Relaxed surfaces of Zr7MoN8 (Fm-3m)

Miller indices refer to the conventional cell with roughly a = 9.1 Å. A slab's termination, or an adsorbate's site, needn't be the most stable one. Unless it was free, the lattice is the bulk crystal's, which may come from another functional.

A (100) slab (2 Mo, 16 N and 14 Zr atoms), relaxed in r2SCAN with the first 16 atoms held:
32
Lattice="6.4409 0 0 0 6.4409 0 0 0 21.8651" pbc="T T F"
Mo 0 0 9.811
Zr 3.22 0 9.811
N 1.634 1.634 9.811
N 4.807 1.634 9.811
Zr 0 3.22 9.811
Zr 3.22 3.22 9.811
N 1.634 4.807 9.811
N 4.807 4.807 9.811
N 0 0 12.121
N 3.22 0 12.088
Zr 1.61 1.61 12.088
Zr 4.831 1.61 12.088
N 0 3.22 12.088
N 3.22 3.22 12.054
Zr 1.61 4.831 12.088
Zr 4.831 4.831 12.088
N 0 0 7.403
N 3.22 0 7.485
N 0 3.22 7.485
N 3.22 3.22 7.562
Zr 1.581 1.581 7.659
Zr 4.86 1.581 7.659
Zr 1.581 4.86 7.659
Zr 4.86 4.86 7.659
Mo 3.22 3.22 14.13
Zr 0 0 14.309
Zr 3.22 0 14.268
Zr 0 3.22 14.268
N 1.584 1.584 14.407
N 4.857 1.584 14.407
N 1.584 4.857 14.407
N 4.857 4.857 14.407

A (100) slab (2 Mo, 16 N and 14 Zr atoms), relaxed in r2SCAN with the first 16 atoms held:
32
Lattice="6.4409 0 0 0 6.4409 0 0 0 21.8651" pbc="T T F"
N 1.584 1.584 6.209
N 4.857 1.584 6.209
N 1.584 4.857 6.209
N 4.857 4.857 6.209
Zr 0 0 6.306
Zr 3.22 0 6.347
Zr 0 3.22 6.347
Mo 3.22 3.22 6.485
N 0 0 8.494
N 3.22 0 8.527
Zr 1.61 1.61 8.527
Zr 4.831 1.61 8.527
N 0 3.22 8.527
Zr 1.61 4.831 8.527
Zr 4.831 4.831 8.527
N 3.22 3.22 8.561
Zr 3.22 3.22 10.741
Zr 3.22 0 10.761
N 1.611 1.611 10.85
N 4.83 1.611 10.85
Zr 0 3.22 10.761
N 1.611 4.83 10.85
N 4.83 4.83 10.85
Mo 0 0 11.045
Zr 1.572 1.572 12.985
Zr 4.869 1.572 12.985
N 3.22 3.22 13.029
Zr 1.572 4.869 12.985
Zr 4.869 4.869 12.985
N 3.22 0 13.127
N 0 3.22 13.127
N 0 0 13.35

A (100) slab with H added as an adsorbate (1 H, 2 Mo, 16 N and 14 Zr atoms), relaxed in r2SCAN with the first 16 atoms held:
33
Lattice="6.4409 0 0 0 6.4409 0 0 0 21.8651" pbc="T T F"
N 0 0 6.153
N 3.22 0 6.235
N 0 3.22 6.235
N 3.22 3.22 6.312
Zr 1.581 1.581 6.409
Zr 4.86 1.581 6.409
Zr 1.581 4.86 6.409
Zr 4.86 4.86 6.409
Mo 0 0 8.561
Zr 3.22 0 8.561
N 1.634 1.634 8.561
N 4.807 1.634 8.561
Zr 0 3.22 8.561
Zr 3.22 3.22 8.561
N 1.634 4.807 8.561
N 4.807 4.807 8.561
N 3.218 3.22 10.697
N 0 0 10.92
N 3.222 0 10.948
Zr 1.65 1.65 10.853
Zr 4.79 1.651 10.855
N 0.002 3.22 10.947
Zr 1.65 4.791 10.853
Zr 4.79 4.79 10.855
Mo 3.231 3.22 12.987
Zr 3.22 0 13.088
Zr 6.44 0 13.058
N 1.571 1.569 13.137
N 4.874 1.568 13.14
Zr 6.438 3.22 13.088
N 1.571 4.872 13.137
N 4.874 4.873 13.14
H 3.233 3.22 14.728

A (100) slab with H added as an adsorbate (1 H, 2 Mo, 16 N and 14 Zr atoms), relaxed in r2SCAN with the first 16 atoms held:
33
Lattice="6.4409 0 0 0 6.4409 0 0 0 21.8651" pbc="T T F"
N 0 0 6.153
N 3.22 0 6.235
N 0 3.22 6.235
N 3.22 3.22 6.312
Zr 1.581 1.581 6.409
Zr 4.86 1.581 6.409
Zr 1.581 4.86 6.409
Zr 4.86 4.86 6.409
Mo 0 0 8.561
Zr 3.22 0 8.561
N 1.634 1.634 8.561
N 4.807 1.634 8.561
Zr 0 3.22 8.561
Zr 3.22 3.22 8.561
N 1.634 4.807 8.561
N 4.807 4.807 8.561
N 3.22 3.273 10.736
Zr 1.595 4.85 10.824
Zr 4.846 4.85 10.824
N 0 0.019 10.852
Zr 1.634 1.634 10.878
Zr 4.807 1.634 10.878
N 0 3.227 10.941
N 3.22 6.425 10.93
Mo 3.22 3.012 12.851
Zr 3.22 0.029 13.076
Zr 0 3.243 13.078
N 1.585 4.826 13.068
N 4.855 4.826 13.068
N 1.575 1.564 13.187
N 4.866 1.564 13.187
Zr 0 0.031 13.327
H 0 6.287 15.228

A (100) slab (2 Mo, 16 N and 14 Zr atoms), relaxed in r2SCAN with the first 16 atoms held:
32
Lattice="6.4409 0 0 0 6.4409 0 0 0 21.8651" pbc="T T F"
N 0 0 6.153
N 3.22 0 6.235
N 0 3.22 6.235
N 3.22 3.22 6.312
Zr 1.581 1.581 6.409
Zr 4.86 1.581 6.409
Zr 1.581 4.86 6.409
Zr 4.86 4.86 6.409
Mo 0 0 8.561
Zr 3.22 0 8.561
N 1.634 1.634 8.561
N 4.807 1.634 8.561
Zr 0 3.22 8.561
Zr 3.22 3.22 8.561
N 1.634 4.807 8.561
N 4.807 4.807 8.561
N 3.176 3.22 10.745
Zr 1.619 1.614 10.808
Zr 1.619 4.827 10.808
N 3.22 0 10.916
N 6.429 0 10.908
Zr 4.797 1.649 10.866
N 0.017 3.22 10.912
Zr 4.797 4.792 10.866
Mo 3.443 3.22 12.861
Zr 3.218 0 13.047
Zr 6.424 3.22 13.048
Zr 6.422 0 13.06
N 1.617 1.576 13.103
N 1.617 4.865 13.103
N 4.888 1.576 13.205
N 4.888 4.864 13.205

A (100) slab with N added as an adsorbate (2 Mo, 17 N and 14 Zr atoms), relaxed in r2SCAN with the first 16 atoms held:
33
Lattice="6.4409 0 0 0 6.4409 0 0 0 21.8651" pbc="T T F"
N 0 0 6.153
N 3.22 0 6.235
N 0 3.22 6.235
N 3.22 3.22 6.312
Zr 1.581 1.581 6.409
Zr 4.86 1.581 6.409
Zr 1.581 4.86 6.409
Zr 4.86 4.86 6.409
Mo 0 0 8.561
Zr 3.22 0 8.561
N 1.634 1.634 8.561
N 4.807 1.634 8.561
Zr 0 3.22 8.561
Zr 3.22 3.22 8.561
N 1.634 4.807 8.561
N 4.807 4.807 8.561
Zr 1.645 1.645 10.787
Zr 4.796 1.646 10.788
Zr 1.645 4.797 10.787
Zr 4.796 4.796 10.788
N 3.22 0 10.934
N 0.002 3.221 10.934
N 3.221 3.221 10.856
N 0.001 0 10.968
Zr 0.001 0 13.051
Zr 3.222 0 13.071
N 1.577 1.576 13.099
N 4.865 1.578 13.101
Zr 0.004 3.221 13.071
N 1.577 4.867 13.101
N 4.865 4.864 13.101
Mo 3.218 3.222 13.563
N 3.211 3.224 15.204

A (100) slab (2 Mo, 16 N and 14 Zr atoms), relaxed in r2SCAN with the first 16 atoms held:
32
Lattice="6.4409 0 0 0 6.4409 0 0 0 21.8651" pbc="T T F"
N 0 0 6.153
N 3.22 0 6.235
N 0 3.22 6.235
N 3.22 3.22 6.312
Zr 1.581 1.581 6.409
Zr 4.86 1.581 6.409
Zr 1.581 4.86 6.409
Zr 4.86 4.86 6.409
Mo 0 0 8.561
Zr 3.22 0 8.561
N 1.634 1.634 8.561
N 4.807 1.634 8.561
Zr 0 3.22 8.561
Zr 3.22 3.22 8.561
N 1.634 4.807 8.561
N 4.807 4.807 8.561
N 3.223 3.219 10.724
Zr 1.634 1.635 10.838
Zr 4.808 1.633 10.835
Zr 1.635 4.806 10.84
Zr 4.807 4.807 10.836
N 0 0 10.907
N 3.22 0.001 10.917
N 6.44 3.221 10.917
Mo 3.208 3.226 12.856
Zr 3.22 0 13.048
Zr 0.001 3.221 13.048
Zr 0 0 13.058
N 1.581 1.583 13.158
N 4.856 1.584 13.152
N 1.58 4.86 13.161
N 4.857 4.859 13.155
